Relaxed surfaces of V4Zn5 (I4/mmm)

Miller indices refer to the conventional cell with roughly a = 8.8 Å, c = 3.2 Å. A slab's termination, or an adsorbate's site, needn't be the most stable one. Unless it was free, the lattice is the bulk crystal's, which may come from another functional.

A (110) slab (8 V and 10 Zn atoms, net moment 0.6 μB), relaxed in r2SCAN with the first 6 atoms held:
18
Lattice="3.2447 0 0 1.6223 6.1715 0 0 0 24.8099" pbc="T T F"
V 3.245 2.111 11.341
V 1.622 4.061 11.341
Zn 1.622 0 11.358
Zn 0 0 13.451
Zn 1.622 2.093 13.451
Zn 3.245 4.078 13.451
Zn 3.245 2.037 7.332
Zn 1.622 4.134 7.333
Zn 1.622 0 7.389
Zn 0 0 9.418
V 1.622 2.105 9.38
V 3.245 4.067 9.38
Zn 1.622 0.001 15.486
V 3.245 2.105 15.581
V 1.622 4.073 15.592
Zn 3.245 0.005 17.496
V 1.622 2.111 17.506
V 3.245 4.092 17.461

A (110) slab (16 V and 20 Zn atoms), relaxed in r2SCAN:
36
Lattice="3.2447 0 0 0 12.3429 0 0 0 26.9029" pbc="T T F"
Zn 1.622 0 7.381
Zn 0 2.031 7.355
Zn 0 10.313 7.357
V 0 4.038 9.347
V 0 8.306 9.347
V 1.622 2.112 9.358
Zn 1.622 6.172 9.395
V 1.622 10.23 9.359
Zn 0 0 9.485
V 0 2.135 11.344
V 1.622 4.049 11.307
V 1.622 8.293 11.307
V 0 10.208 11.344
Zn 1.622 0 11.417
Zn 0 6.171 11.372
Zn 0 4.075 13.439
Zn 1.622 6.171 13.429
Zn 0 8.268 13.439
Zn 0 0 13.474
Zn 1.622 2.097 13.464
Zn 1.622 10.246 13.464
Zn 1.622 0 15.53
Zn 0 6.171 15.485
V 0 2.122 15.596
V 1.622 4.037 15.559
V 1.622 8.306 15.559
V 0 10.221 15.596
Zn 1.622 6.172 17.418
Zn 0 0 17.508
V 0 4.06 17.545
V 0 8.284 17.544
V 1.622 2.134 17.556
V 1.622 10.208 17.556
Zn 1.622 4.14 19.548
Zn 0 6.171 19.522
Zn 1.622 8.201 19.546

A (100) slab (12 V and 15 Zn atoms, net moment 0.6 μB), relaxed in r2SCAN:
27
Lattice="3.2447 0 0 0 8.7278 0 0 0 26.2478" pbc="T T F"
V 0 0 7.43
Zn 0 2.836 7.352
Zn 0 5.892 7.352
V 1.622 1.377 8.746
V 1.622 7.35 8.746
Zn 1.622 4.364 8.76
V 0 0 10.13
Zn 0 2.876 10.262
Zn 0 5.852 10.262
Zn 1.622 1.468 11.646
Zn 1.622 7.259 11.646
V 1.622 4.364 11.742
Zn 0 0 13.124
V 0 2.984 13.124
V 0 5.743 13.124
V 1.622 4.364 14.505
Zn 1.622 1.468 14.602
Zn 1.622 7.259 14.602
Zn 0 2.876 15.986
Zn 0 5.852 15.986
V 0 0 16.117
V 1.622 1.377 17.502
Zn 1.622 4.364 17.488
V 1.622 7.35 17.502
V 0 0 18.818
Zn 0 2.836 18.895
Zn 0 5.892 18.895

A (310) slab (32 V and 40 Zn atoms, net moment 1.7 μB), relaxed in r2SCAN:
72
Lattice="6.4893 0 0 1.6223 13.7998 0 0 0 25.5999" pbc="T T F"
V 1.572 4.895 7.343
V 4.917 4.914 7.339
Zn 6.49 0.144 7.594
V 6.484 2.865 8.237
V 3.251 3.111 8.225
Zn 1.661 7.459 8.221
Zn 4.832 7.486 8.239
Zn 3.383 12.051 8.278
Zn 6.351 12.055 8.278
V 3.249 5.529 9.039
Zn 1.848 1 9.088
Zn 4.642 0.996 9.091
V 6.489 5.604 9.062
Zn 4.871 10.149 9.13
Zn 1.621 10.196 9.104
V 1.608 3.706 9.93
V 4.882 3.707 9.932
Zn 6.508 8.343 10.049
V 1.624 12.901 10.007
Zn 3.229 8.344 10.083
V 4.865 12.85 10.209
Zn 6.489 1.793 10.804
Zn 3.245 1.883 11.024
Zn 1.644 6.403 11.001
Zn 4.848 6.413 10.997
V 3.218 11.101 11.027
V 6.519 11.115 11.025
Zn 6.488 4.657 11.824
V 3.219 13.756 11.836
V 6.514 13.752 11.837
Zn 3.248 4.583 11.865
Zn 1.614 9.21 11.929
Zn 4.877 9.223 11.91
V 1.628 11.982 12.723
V 4.86 11.972 12.721
Zn 1.508 2.763 12.798
Zn 4.982 2.757 12.801
V 3.252 7.348 12.879
V 6.484 7.338 12.877
Zn 3.242 0.937 13.735
Zn 3.235 10.096 13.69
Zn 6.498 10.11 13.671
Zn 6.491 0.863 13.776
V 1.598 5.568 13.763
V 4.893 5.564 13.764
Zn 3.244 3.637 14.576
V 1.593 8.205 14.575
V 4.893 8.219 14.573
Zn 3.264 12.907 14.603
Zn 6.467 12.916 14.599
Zn 6.49 3.727 14.796
V 3.246 6.469 15.391
Zn 4.882 10.975 15.517
V 6.487 6.419 15.593
Zn 1.604 10.977 15.551
V 1.607 1.813 15.668
V 4.881 1.814 15.669
Zn 1.847 4.524 16.509
Zn 4.641 4.52 16.512
Zn 6.491 9.124 16.495
Zn 3.241 9.171 16.47
V 1.623 13.716 16.538
V 4.863 13.791 16.561
Zn 1.761 7.264 17.322
Zn 4.728 7.268 17.322
V 3.239 2.409 17.375
V 6.494 2.655 17.363
Zn 3.28 11.834 17.361
Zn 6.451 11.861 17.379
Zn 6.489 5.376 18.005
V 1.573 0.606 18.261
V 4.917 0.625 18.257

A (301) slab (20 V and 25 Zn atoms, net moment 1.9 μB), relaxed in r2SCAN:
45
Lattice="7.8597 0 0 3.0138 7.2589 0 0 0 23.3376" pbc="T T F"
Zn 4.722 1.175 7.284
Zn 7.322 1.323 7.262
Zn 2.085 1.392 7.306
Zn 2.896 3.91 7.284
Zn 4.029 6.255 7.262
V 5.563 3.714 7.394
V 9.175 6.125 7.362
V 8.125 3.849 7.463
V 6.67 6.028 7.463
V 3.632 2.425 9.474
V 6.156 2.457 9.459
V 4.63 4.743 9.459
V 7.17 4.787 9.502
Zn 9.817 4.771 9.52
Zn 8.171 7.237 9.52
Zn 10.826 7.227 9.511
Zn 8.822 2.395 9.563
Zn 5.595 7.229 9.563
V 5.181 3.459 11.561
V 4.197 1.135 11.669
Zn 6.861 1.117 11.651
V 2.658 3.441 11.669
Zn 7.853 3.459 11.687
Zn 3.663 5.909 11.651
Zn 6.206 5.927 11.687
Zn 8.864 5.918 11.669
V 1.674 1.117 11.777
Zn 5.893 2.181 13.774
Zn 4.274 4.606 13.774
Zn 6.903 4.608 13.827
Zn 9.558 4.598 13.817
V 10.559 7.049 13.836
Zn 7.911 7.064 13.817
V 8.559 2.119 13.879
V 3.223 2.152 13.864
V 5.239 7.092 13.879
V 6.59 0.727 15.875
V 1.292 0.863 15.943
V 3.199 5.807 15.875
Zn 4.77 3.184 16.031
V 8.554 5.71 15.976
Zn 3.959 0.666 16.054
Zn 7.392 3.254 16.075
Zn 2.133 3.401 16.054
Zn 5.84 5.58 16.075
